Relaxed structures from a DFT study of these cases:
- tricarbonyl(trimethylenemethane)ruthenium adsorbed on a full inhibitor layer of (dimethylamino)trimethylsilane (bound by SiMe3(NMe2) + H* → SiC3H9* + C2H7N; 2.8 per nm²), less one molecule per cell, on amorphous SiO2 with 4.1 OH per nm²
- the reaction O-H* + Ru(tmm)(CO)3 → O-Ru(CO)3(tmm·H)* (Ru(tmm)(CO)3 = tricarbonyl(trimethylenemethane)ruthenium) at a full inhibitor layer of (dimethylamino)trimethylsilane (bound by SiMe3(NMe2) + H* → SiC3H9* + C2H7N; 2.8 per nm²), less one molecule per cell, on amorphous SiO2 with 4.1 OH per nm²
- the reaction Ru(tmm)(CO)3 → Ru(tmm)(CO)2* + CO (Ru(tmm)(CO)3 = tricarbonyl(trimethylenemethane)ruthenium) at a full inhibitor layer of (dimethylamino)trimethylsilane (bound by SiMe3(NMe2) + H* → SiC3H9* + C2H7N; 2.8 per nm²), less one molecule per cell, on amorphous SiO2 with 4.1 OH per nm²
- the reaction Ru(tmm)(CO)3 → Ru(tmm)(CO)2* + CO (Ru(tmm)(CO)3 = tricarbonyl(trimethylenemethane)ruthenium) at a full inhibitor layer of (dimethylamino)trimethylsilane (bound by SiMe3(NMe2) + H* → SiC3H9* + C2H7N; 2.8 per nm²) on amorphous SiO2 with 4.1 OH per nm²
- the reaction O-H* + Ru(tmm)(CO)3 → O-Ru(CO)3(tmm·H)* (Ru(tmm)(CO)3 = tricarbonyl(trimethylenemethane)ruthenium) at a full inhibitor layer of (dimethylamino)trimethylsilane (bound by SiMe3(NMe2) + H* → SiC3H9* + C2H7N; 2.8 per nm²) on amorphous SiO2 with 4.1 OH per nm²
- tricarbonyl(trimethylenemethane)ruthenium adsorbed on a full inhibitor layer of (dimethylamino)trimethylsilane (bound by SiMe3(NMe2) + H* → SiC3H9* + C2H7N; 2.8 per nm²) on amorphous SiO2 with 4.1 OH per nm²

They can include metastable forms and reference structures, such as a clean host or a free molecule. Learned potentials proposed many of the starting structures, and made any amorphous part.

A slab (C19H50O63RuSi33), relaxed in r2SCAN+rVV10 with the first 34 atoms held:
166
Lattice="12.0481 0 0 -0.1842 12.0409 0 0 0 30" pbc="T T F"
H 6.495 8.504 6
H 1.397 2.37 6.221
H 5.891 4.253 6.189
H 11.44 11.547 6.236
O 0.269 11.591 6.618
O 0.771 2.226 6.933
O 8.161 3.645 7.092
H 10.633 4.226 7.212
Si 6.606 3.958 7.436
Si 6.571 8.685 7.449
Si 0.771 0.764 7.654
O 7.192 10.182 7.744
H 2.94 4.14 7.884
Si 9.444 3.98 8.027
O 5.941 2.668 8.148
O 7.549 7.546 8.092
O 5.076 8.57 8.086
O 2.237 0.405 8.21
O 6.488 5.182 8.481
O 9.145 0.083 8.704
O 11.695 0.874 8.784
O 9.067 5.368 8.81
O 3.884 10.753 8.875
O 9.703 2.679 8.951
Si 7.654 6.183 8.968
Si 7.948 10.878 9.001
Si 3.326 0.06 9.346
Si 10.2 1.178 9.301
Si 4.285 9.267 9.312
O 8.806 9.659 9.647
O 2.968 8.441 9.835
O 6.863 11.426 10.101
O 5.329 9.28 10.562
O 2.308 11.819 10.685
Si 3.008 4.298 9.329
O 3.025 5.895 9.453
O 4.472 1.161 9.662
Si 5.357 2.517 9.657
O 4.372 3.741 9.99
O 1.793 3.604 10.151
O 7.3 6.456 10.516
Si 2.856 7.018 10.571
O 6.548 2.643 10.756
O 10.336 1.098 10.91
Si 9.212 9.491 11.214
O 1.413 6.768 11.272
O 10.683 10.049 11.51
O 11.748 3.252 11.584
O 4.145 7.029 11.573
Si 1.316 3.314 11.676
O 9.022 7.972 11.702
Si 7.109 11.48 11.718
O 9.049 3.177 11.77
Si 10.455 2.356 11.941
Si 7.689 7.081 11.941
Si 4.982 8.393 11.912
Si 7.6 2.467 11.971
Si 2.002 0.293 12.129
O 7.893 0.882 12.075
O 8.196 10.371 12.096
O 1.994 1.926 12.211
O 0.314 11.849 12.391
O 6.423 7.963 12.521
O 1.737 4.571 12.643
Si 1.189 6.109 12.747
Si 11.385 10.652 12.837
O 5.904 11.222 12.773
O 4.007 9.239 12.876
O 8.009 5.961 13.044
O 2.761 11.605 13.229
O 10.689 1.85 13.45
O 7.049 2.883 13.439
O 11.737 6.081 13.361
O 0.201 9.398 13.386
O 1.945 7.208 13.692
Si 3.362 10.273 13.94
O 10.326 11.312 13.9
Si 1.138 8.48 14.347
Si 5.915 11.333 14.416
Si 10.183 0.761 14.535
Si 8.337 6.176 14.63
H 4.09 3.038 14.727
H 4.824 4.645 14.664
H 6.68 7.656 14.722
O 6.062 0.856 14.8
O 8.634 1.162 14.831
Si 7.23 1.966 14.781
O 9.734 6.996 14.759
Si 11.264 6.514 14.879
O 2.279 9.498 14.859
H 1.851 0.832 14.972
O 4.513 10.74 14.952
O 7.109 10.542 15.136
C 4.36 3.911 15.327
O 7.116 7.018 15.299
O 8.615 4.818 15.42
O 0.113 7.793 15.391
H 1.378 2.397 15.617
H 7.923 4.206 15.73
H 3.432 4.349 15.707
C 1.639 1.373 15.895
O 11.508 5.308 15.903
O 10.922 0.881 15.95
H -0.015 10.255 16.005
O 6.954 2.916 16.066
H 9.756 9.709 16.159
H 2.567 1.397 16.468
Si 5.496 3.467 16.73
H 8.871 8.291 16.697
Si 0.251 0.549 16.816
Si 7.439 10.293 16.766
C 9.024 9.351 16.885
C 0.283 10.749 16.927
H 5.849 8.401 17.036
H 1.323 10.483 17.131
H 6.34 5.767 17.17
O 2.806 7.657 17.213
H 4.658 1.193 17.284
H 8.702 0.426 17.358
H 10.172 3.004 17.385
H 5.084 9.943 17.444
H 6.947 0.532 17.526
H 1.473 3.616 17.484
C 6.008 9.366 17.519
Si 11.511 5.1 17.551
H 11.709 10.337 17.723
C 7.625 11.918 17.66
C 4.805 2.132 17.821
C 5.91 4.957 17.761
H 1.901 5.304 17.763
H 9.2 4.391 17.868
H 9.454 9.467 17.884
C 10.165 3.901 18.008
C 1.178 4.523 18.012
H 11.85 7.512 18.042
H 3.837 2.443 18.225
H 4.986 5.333 18.211
H 10.157 7.064 18.236
C 2.728 8.094 18.267
C 11.182 6.725 18.398
C 0.064 1.144 18.568
H 6.599 4.705 18.572
H 6.203 9.181 18.579
H 5.463 1.934 18.67
H 0.048 2.223 18.689
H 7.706 11.707 18.731
H 11.196 0.737 19.005
H 0.906 0.752 19.149
H 10.242 3.594 19.054
H 1.249 4.326 19.085
H 11.328 6.622 19.477
O 3.692 11.545 19.566
C 3.301 10.483 19.741
H 4.967 7.022 20.055
Ru 2.664 8.716 20.079
C 0.819 9.21 20.175
O 11.773 9.519 20.305
H 2.8 5.878 20.366
C 4.612 7.803 20.716
C 2.495 6.686 21.019
H 5.349 8.532 21.031
H 1.574 6.535 21.569
C 3.5 7.537 21.576
C 3.007 8.674 22.291
H 3.713 9.416 22.641
H 2.099 8.57 22.873

A slab (C19H50O63RuSi33), relaxed in r2SCAN+rVV10 with the first 34 atoms held:
166
Lattice="12.0481 0 0 -0.1842 12.0409 0 0 0 30" pbc="T T F"
H 6.495 8.504 6
H 1.397 2.37 6.221
H 5.891 4.253 6.189
H 11.44 11.547 6.236
O 0.269 11.591 6.618
O 0.771 2.226 6.933
O 8.161 3.645 7.092
H 10.633 4.226 7.212
Si 6.606 3.958 7.436
Si 6.571 8.685 7.449
Si 0.771 0.764 7.654
O 7.192 10.182 7.744
H 2.94 4.14 7.884
Si 9.444 3.98 8.027
O 5.941 2.668 8.148
O 7.549 7.546 8.092
O 5.076 8.57 8.086
O 2.237 0.405 8.21
O 6.488 5.182 8.481
O 9.145 0.083 8.704
O 11.695 0.874 8.784
O 9.067 5.368 8.81
O 3.884 10.753 8.875
O 9.703 2.679 8.951
Si 7.654 6.183 8.968
Si 7.948 10.878 9.001
Si 3.326 0.06 9.346
Si 10.2 1.178 9.301
Si 4.285 9.267 9.312
O 8.806 9.659 9.647
O 2.968 8.441 9.835
O 6.863 11.426 10.101
O 5.329 9.28 10.562
O 2.308 11.819 10.685
Si 3.003 4.302 9.327
O 2.99 5.896 9.467
O 4.465 1.168 9.662
Si 5.35 2.523 9.654
O 4.373 3.754 9.984
O 1.799 3.583 10.141
O 7.299 6.456 10.514
Si 2.837 7.023 10.584
O 6.538 2.649 10.75
O 10.333 1.103 10.909
Si 9.218 9.499 11.217
O 1.395 6.778 11.299
O 10.688 10.045 11.542
O 11.746 3.266 11.55
O 4.135 7.03 11.576
O 9.036 3.198 11.733
Si 1.314 3.309 11.665
O 9.023 7.978 11.696
Si 7.111 11.488 11.719
Si 10.445 2.385 11.911
Si 7.691 7.087 11.936
Si 4.982 8.39 11.909
Si 7.594 2.479 11.959
Si 2.011 0.286 12.137
O 7.89 0.895 12.067
O 8.204 10.384 12.095
O 1.992 1.923 12.212
O 0.319 11.854 12.393
O 6.424 7.963 12.517
O 1.729 4.566 12.634
Si 1.176 6.101 12.772
O 5.913 11.224 12.78
O 4.016 9.242 12.874
Si 11.384 10.671 12.865
O 8.02 5.973 13.04
O 2.76 11.589 13.246
O 10.672 1.907 13.424
O 7.047 2.901 13.424
O 11.744 6.047 13.443
O 0.211 9.43 13.439
O 1.933 7.2 13.709
O 10.332 11.37 13.906
Si 3.381 10.26 13.956
Si 1.146 8.48 14.371
Si 5.932 11.345 14.423
Si 10.178 0.826 14.518
H 4.271 3.534 14.583
Si 8.342 6.199 14.624
H 1.482 2.356 14.7
O 6.048 0.874 14.785
O 8.62 1.181 14.816
Si 7.215 1.985 14.768
H 5.131 5.065 14.807
O 9.721 7.056 14.752
H 6.655 7.652 14.759
Si 11.241 6.543 14.934
O 2.336 9.436 14.883
O 4.54 10.726 14.963
O 7.148 10.588 15.139
H 1.025 11.538 15.078
C 4.549 4.294 15.319
O 7.105 7 15.307
O 8.64 4.835 15.396
O 0.124 7.808 15.433
C 1.233 2.643 15.726
H 0.615 3.539 15.677
H 7.946 4.219 15.696
H 3.63 4.764 15.677
O 10.928 1.036 15.916
O 11.375 5.381 16.024
O 6.95 2.936 16.051
H 9.577 8.979 16.139
C 1.115 11.71 16.149
H 2.173 2.898 16.219
H 10.087 10.652 16.385
H 2.18 11.777 16.376
Si 0.396 1.217 16.569
Si 5.524 3.559 16.719
C 9.416 9.871 16.743
Si 7.648 10.419 16.736
H 0.707 10.839 16.665
H 4.333 1.378 16.893
O 3.695 7.03 17.127
H 6.481 8.241 17.092
H 10.11 2.907 17.277
H 8.413 0.74 17.369
H 6.563 5.672 17.507
H 6.683 0.424 17.561
C 4.589 2.193 17.574
Si 11.027 5.207 17.645
C 6.531 9.207 17.592
H 5.518 9.608 17.67
H 3.077 10.353 17.726
C 7.495 12.031 17.665
H 8.877 4.043 17.797
H 9.202 6.891 17.785
H 9.699 9.641 17.775
C 9.914 3.746 17.945
H 3.66 2.595 17.99
C 6.076 4.813 17.972
H 0.971 9.036 17.967
H 1.233 4.241 18.054
H 10.778 7.635 18.066
C 3.504 7.486 18.159
C 10.176 6.745 18.259
C 0.274 1.343 18.419
H 5.165 1.784 18.407
H 1.186 5.973 18.389
C 0.63 5.038 18.492
H 5.215 5.184 18.534
H 6.9 9.044 18.609
H 6.766 4.364 18.69
H 7.645 11.819 18.728
H 11.651 0.567 18.798
H 1.265 1.148 18.843
H 11.98 2.303 18.796
C 3.126 10.413 18.806
H 10.016 3.393 18.974
C 1.091 9.126 19.041
H 3.873 11.082 19.216
H 10.011 6.678 19.338
H 0.52 4.832 19.559
H 0.255 8.79 19.642
C 1.951 10.138 19.573
Ru 3.079 8.404 19.784
C 4.825 8.452 20.563
C 2.45 6.939 20.844
C 2.162 10.059 20.987
O 5.859 8.51 21.051
H 2.887 10.722 21.443
O 2.049 6.094 21.504
H 1.341 9.744 21.619

A slab (C19H50O63RuSi33), relaxed in r2SCAN+rVV10 with the first 34 atoms held:
166
Lattice="12.0481 0 0 -0.1842 12.0409 0 0 0 30" pbc="T T F"
H 6.495 8.504 6
H 1.397 2.37 6.221
H 5.891 4.253 6.189
H 11.44 11.547 6.236
O 0.269 11.591 6.618
O 0.771 2.226 6.933
O 8.161 3.645 7.092
H 10.633 4.226 7.212
Si 6.606 3.958 7.436
Si 6.571 8.685 7.449
Si 0.771 0.764 7.654
O 7.192 10.182 7.744
H 2.94 4.14 7.884
Si 9.444 3.98 8.027
O 5.941 2.668 8.148
O 7.549 7.546 8.092
O 5.076 8.57 8.086
O 2.237 0.405 8.21
O 6.488 5.182 8.481
O 9.145 0.083 8.704
O 11.695 0.874 8.784
O 9.067 5.368 8.81
O 3.884 10.753 8.875
O 9.703 2.679 8.951
Si 7.654 6.183 8.968
Si 7.948 10.878 9.001
Si 3.326 0.06 9.346
Si 10.2 1.178 9.301
Si 4.285 9.267 9.312
O 8.806 9.659 9.647
O 2.968 8.441 9.835
O 6.863 11.426 10.101
O 5.329 9.28 10.562
O 2.308 11.819 10.685
Si 3.008 4.298 9.329
O 3.025 5.895 9.452
O 4.472 1.161 9.662
Si 5.357 2.517 9.658
O 4.372 3.74 9.99
O 1.793 3.605 10.151
O 7.299 6.456 10.515
Si 2.856 7.017 10.57
O 6.546 2.643 10.758
O 10.335 1.098 10.91
Si 9.212 9.491 11.214
O 1.414 6.768 11.272
O 10.682 10.05 11.51
O 11.746 3.252 11.582
O 4.145 7.028 11.573
Si 1.314 3.314 11.676
O 9.022 7.971 11.703
Si 7.109 11.479 11.718
O 9.047 3.178 11.769
Si 10.453 2.357 11.94
Si 7.69 7.08 11.941
Si 4.982 8.393 11.911
Si 7.598 2.466 11.973
Si 2.002 0.294 12.129
O 7.893 0.882 12.076
O 8.195 10.371 12.096
O 1.993 1.927 12.212
O 0.313 11.851 12.39
O 6.423 7.962 12.522
O 1.734 4.571 12.644
Si 1.187 6.111 12.747
Si 11.385 10.653 12.837
O 5.904 11.221 12.774
O 4.007 9.236 12.878
O 8.009 5.96 13.043
O 2.762 11.604 13.227
O 10.687 1.852 13.449
O 7.052 2.881 13.442
O 11.734 6.086 13.358
O 0.202 9.398 13.384
O 1.944 7.208 13.692
Si 3.362 10.273 13.94
O 10.328 11.313 13.902
Si 1.137 8.481 14.346
Si 5.915 11.332 14.417
Si 10.186 0.762 14.535
Si 8.336 6.174 14.63
H 4.108 3.06 14.732
H 4.842 4.668 14.686
H 6.671 7.645 14.72
O 6.064 0.854 14.804
O 8.636 1.158 14.834
Si 7.233 1.963 14.784
O 9.73 6.999 14.757
Si 11.26 6.517 14.876
O 2.278 9.498 14.859
H 1.913 0.783 14.996
O 4.513 10.738 14.952
O 7.108 10.537 15.137
C 4.376 3.927 15.342
O 7.11 7.011 15.298
O 8.618 4.817 15.419
O 0.111 7.795 15.389
H 1.397 2.361 15.575
H 7.929 4.203 15.729
H 3.447 4.362 15.723
O 10.93 0.891 15.948
C 1.661 1.349 15.893
O 11.505 5.309 15.897
H -0.028 10.253 15.992
O 6.961 2.912 16.071
H 9.747 9.672 16.173
H 2.567 1.405 16.497
Si 5.51 3.47 16.742
H 8.844 8.268 16.719
Si 0.258 0.543 16.808
Si 7.432 10.284 16.768
C 9.007 9.328 16.898
C 0.259 10.741 16.921
H 5.814 8.414 17.016
H 1.289 10.457 17.148
H 6.379 5.758 17.195
O 2.799 7.684 17.227
H 4.659 1.198 17.289
H 8.719 0.402 17.369
H 10.185 2.998 17.385
H 1.487 3.626 17.434
H 6.965 0.535 17.518
Si 11.52 5.097 17.544
C 5.993 9.367 17.517
H 5.076 9.958 17.463
H 1.909 5.311 17.739
H 11.659 10.34 17.702
C 7.63 11.908 17.662
C 4.809 2.136 17.829
C 5.938 4.95 17.781
H 9.212 4.382 17.874
H 9.432 9.448 17.899
C 10.179 3.894 18.008
C 1.194 4.521 17.983
H 11.857 7.509 18.034
H 3.842 2.451 18.231
H 5.016 5.335 18.229
H 10.168 7.053 18.248
C 2.723 8.115 18.284
C 11.196 6.72 18.398
C 0.097 1.148 18.559
H 6.619 4.686 18.593
H 6.195 9.157 18.571
H 5.465 1.933 18.678
H 0.075 2.228 18.669
H 7.697 11.698 18.735
H 11.245 0.736 19.023
H 0.959 0.771 19.121
H 10.263 3.588 19.054
H 1.281 4.304 19.051
H 11.355 6.615 19.476
O 3.712 11.551 19.632
C 3.31 10.49 19.785
H 4.958 7.027 20.056
Ru 2.66 8.723 20.1
C 0.816 9.223 20.188
O 11.768 9.53 20.312
H 2.788 5.883 20.356
C 4.605 7.801 20.726
C 2.486 6.685 21.018
H 5.343 8.526 21.047
H 1.566 6.529 21.568
C 3.494 7.527 21.583
C 3.002 8.657 22.311
H 3.709 9.395 22.668
H 2.094 8.547 22.891

A slab (C12H44O60Si33), relaxed in r2SCAN+rVV10 with the first 34 atoms held:
149
Lattice="12.0481 0 0 -0.1842 12.0409 0 0 0 27.5" pbc="T T F"
H 6.495 8.504 6
H 1.397 2.37 6.221
H 5.891 4.253 6.189
H 11.44 11.547 6.235
O 0.269 11.591 6.618
O 0.771 2.226 6.933
O 8.161 3.645 7.092
H 10.633 4.226 7.212
Si 6.606 3.958 7.436
Si 6.571 8.685 7.449
Si 0.771 0.764 7.654
O 7.192 10.182 7.743
H 2.94 4.14 7.884
Si 9.444 3.98 8.027
O 5.941 2.668 8.148
O 7.549 7.546 8.092
O 5.076 8.57 8.086
O 2.237 0.405 8.21
O 6.488 5.182 8.481
O 9.145 0.083 8.704
O 11.695 0.874 8.784
O 9.067 5.368 8.81
O 3.884 10.753 8.875
O 9.703 2.679 8.951
Si 7.654 6.183 8.968
Si 7.948 10.878 9
Si 3.326 0.06 9.347
Si 10.2 1.178 9.301
Si 4.285 9.267 9.312
O 8.806 9.659 9.647
O 2.968 8.441 9.835
O 6.863 11.426 10.101
O 5.329 9.28 10.562
O 2.308 11.819 10.685
Si 3.008 4.299 9.329
O 3.025 5.895 9.454
O 4.472 1.161 9.663
Si 5.357 2.517 9.658
O 4.371 3.741 9.99
O 1.792 3.607 10.151
O 7.298 6.458 10.515
Si 2.856 7.018 10.571
O 6.546 2.646 10.759
O 10.334 1.098 10.91
Si 9.21 9.491 11.215
O 1.413 6.77 11.273
O 10.681 10.048 11.509
O 11.747 3.251 11.583
O 4.143 7.03 11.576
Si 1.315 3.315 11.676
O 9.02 7.972 11.704
Si 7.108 11.481 11.718
O 9.048 3.178 11.768
Si 10.453 2.356 11.94
Si 7.687 7.081 11.941
Si 4.981 8.395 11.913
Si 7.599 2.468 11.974
Si 1.999 0.296 12.126
O 7.891 0.883 12.074
O 8.195 10.373 12.097
O 1.998 1.929 12.211
O 0.305 11.864 12.374
O 6.421 7.962 12.524
O 1.732 4.571 12.646
Si 1.186 6.111 12.747
Si 11.389 10.66 12.828
O 5.901 11.224 12.772
O 4.006 9.24 12.878
O 8.008 5.955 13.038
O 2.744 11.598 13.232
O 10.688 1.851 13.449
O 7.054 2.881 13.444
O 11.733 6.088 13.36
O 0.228 9.415 13.365
O 1.941 7.205 13.697
Si 3.359 10.273 13.943
O 10.337 11.311 13.901
Si 1.139 8.488 14.337
Si 5.91 11.336 14.415
Si 10.188 0.759 14.533
Si 8.342 6.151 14.624
H 6.665 7.604 14.75
O 6.059 0.859 14.799
O 8.635 1.143 14.825
Si 7.237 1.958 14.783
H 4.137 3.157 14.772
H 4.903 4.75 14.77
O 9.724 6.997 14.753
H 1.84 0.895 14.931
Si 11.259 6.53 14.875
O 2.288 9.485 14.871
O 4.508 10.747 14.951
O 7.099 10.539 15.136
O 7.111 6.962 15.313
C 4.426 3.999 15.406
O 8.652 4.787 15.391
O 0.101 7.819 15.377
H 1.368 2.45 15.605
H 7.969 4.179 15.726
H 3.508 4.439 15.806
O 10.926 0.889 15.948
C 1.638 1.423 15.864
O 11.518 5.341 15.913
O 6.986 2.898 16.079
H 0.005 10.267 16.067
H 9.779 9.833 16.185
H 2.573 1.445 16.425
H 8.941 8.345 16.592
Si 0.268 0.593 16.805
Si 5.559 3.474 16.783
Si 7.434 10.289 16.764
C 9.045 9.393 16.862
H 5.88 8.367 17.013
C 0.316 10.797 16.965
H 1.359 10.541 17.163
H 4.649 1.21 17.265
H 6.504 5.714 17.29
H 8.666 0.432 17.361
H 10.227 3.058 17.41
H 6.911 0.518 17.529
H 1.56 3.771 17.471
C 6.033 9.321 17.52
H 5.095 9.88 17.488
Si 11.538 5.171 17.565
C 7.594 11.914 17.664
C 4.812 2.129 17.831
H 1.913 5.477 17.753
H 11.757 10.409 17.786
H 9.244 4.434 17.896
C 6.063 4.897 17.863
H 9.445 9.451 17.877
C 10.214 3.953 18.035
C 1.231 4.661 18.009
H 11.853 7.589 18.075
H 3.846 2.464 18.22
H 10.153 7.129 18.19
H 5.185 5.294 18.381
C 11.173 6.798 18.396
C 0.1 1.24 18.541
H 0.144 2.321 18.629
H 6.778 4.575 18.624
H 6.259 9.104 18.568
H 5.449 1.895 18.687
H 7.679 11.705 18.735
H 11.209 0.901 18.986
H 0.916 0.82 19.138
H 10.294 3.646 19.08
H 1.336 4.467 19.08
H 11.268 6.686 19.48

A slab (C12H44O60Si33), relaxed in r2SCAN+rVV10 with the first 34 atoms held:
149
Lattice="12.0481 0 0 -0.1842 12.0409 0 0 0 27.5" pbc="T T F"
H 6.495 8.504 6
H 1.397 2.37 6.221
H 5.891 4.253 6.189
H 11.44 11.547 6.235
O 0.269 11.591 6.618
O 0.771 2.226 6.933
O 8.161 3.645 7.092
H 10.633 4.226 7.212
Si 6.606 3.958 7.436
Si 6.571 8.685 7.449
Si 0.771 0.764 7.654
O 7.192 10.182 7.743
H 2.94 4.14 7.884
Si 9.444 3.98 8.027
O 5.941 2.668 8.148
O 7.549 7.546 8.092
O 5.076 8.57 8.086
O 2.237 0.405 8.21
O 6.488 5.182 8.481
O 9.145 0.083 8.704
O 11.695 0.874 8.784
O 9.067 5.368 8.81
O 3.884 10.753 8.875
O 9.703 2.679 8.951
Si 7.654 6.183 8.968
Si 7.948 10.878 9
Si 3.326 0.06 9.347
Si 10.2 1.178 9.301
Si 4.285 9.267 9.312
O 8.806 9.659 9.647
O 2.968 8.441 9.835
O 6.863 11.426 10.101
O 5.329 9.28 10.562
O 2.308 11.819 10.685
Si 3.02 4.301 9.326
O 3.061 5.896 9.456
O 4.473 1.157 9.659
Si 5.36 2.509 9.66
O 4.374 3.732 9.995
O 1.791 3.622 10.139
O 7.297 6.459 10.515
Si 2.872 7.021 10.566
O 6.533 2.613 10.78
O 10.342 1.099 10.904
Si 9.188 9.462 11.217
O 1.422 6.777 11.252
O 10.664 10.008 11.498
O 11.729 3.294 11.553
O 4.132 7.049 11.599
O 9.034 3.163 11.727
Si 1.297 3.33 11.656
O 9.007 7.947 11.732
Si 7.105 11.471 11.72
Si 10.452 2.372 11.916
Si 4.977 8.413 11.929
Si 7.602 2.44 11.98
Si 7.663 7.064 11.962
Si 1.96 0.305 12.109
O 7.917 0.86 12.087
O 8.174 10.346 12.099
O 1.954 1.936 12.194
O 0.268 11.854 12.308
O 6.412 7.958 12.522
O 1.734 4.577 12.633
Si 1.206 6.12 12.719
Si 11.382 10.644 12.796
O 5.89 11.241 12.77
O 3.998 9.278 12.888
O 7.954 5.899 13.026
O 2.669 11.619 13.244
O 11.738 6.112 13.297
O 0.238 9.412 13.337
O 10.741 1.839 13.404
O 7.086 2.845 13.465
O 1.941 7.209 13.694
Si 3.322 10.31 13.939
O 10.338 11.289 13.878
Si 1.134 8.496 14.322
O 9.41 4.155 14.385
Si 5.903 11.313 14.418
Si 10.276 0.754 14.499
Si 8.639 5.59 14.456
H 4.318 3.215 14.63
O 6.207 0.812 14.846
Si 7.342 1.956 14.819
Si 11.304 6.499 14.829
O 9.718 6.773 14.789
O 8.746 1.147 14.888
H 10.203 4.064 14.927
O 2.268 9.498 14.882
O 4.442 10.858 14.939
H 4.934 4.827 15.006
H 5.83 7.48 14.972
O 6.968 10.354 15.143
O 0.073 7.815 15.347
C 4.463 3.94 15.436
O 7.557 5.563 15.653
O 11.167 0.904 15.832
H 3.474 4.225 15.799
O 11.648 5.269 15.815
H 4.503 8.315 15.803
H 7.395 4.642 15.927
C 5.525 7.948 15.908
O 7.027 2.882 16.115
H 8.977 8.448 16.16
H 10.991 9.904 16.328
Si 6.675 9.315 16.433
H 4.383 0.99 16.737
H 5.522 7.161 16.666
H 0.591 10.432 16.687
Si 5.505 3.21 16.792
C 8.323 8.675 17.001
C 11.608 10.437 17.051
H 1.537 3.478 17.232
Si 11.209 0.136 17.309
H 10.285 3.071 17.277
H 8.598 11.756 17.325
C 4.724 1.683 17.506
Si 11.717 5.081 17.475
H 2.109 5.111 17.592
H 8.183 7.748 17.564
H 8.827 9.396 17.648
H 4.886 10.616 17.581
H 9.343 4.501 17.697
C 1.347 4.366 17.836
H 6.366 5.305 17.845
C 5.881 10.251 17.84
H 1.36 1.07 17.928
C 10.281 3.973 17.893
C 9.486 0.177 18.021
H 10.613 7.243 17.989
H 11.585 9.867 17.983
H 3.86 1.981 18.108
H 0.318 7.391 18.097
H 5.412 1.148 18.164
H 9.145 1.2 18.198
C 5.853 4.403 18.181
H 6.488 11.101 18.163
C 11.524 6.732 18.311
C 0.378 1.015 18.404
H 0.068 2.026 18.663
H 4.917 4.706 18.657
H 5.779 9.579 18.698
H 10.276 3.667 18.941
H 6.471 3.923 18.944
H 1.47 4.095 18.887
H 9.247 11.672 18.966
H 0.498 0.453 19.335
H 11.463 6.599 19.395
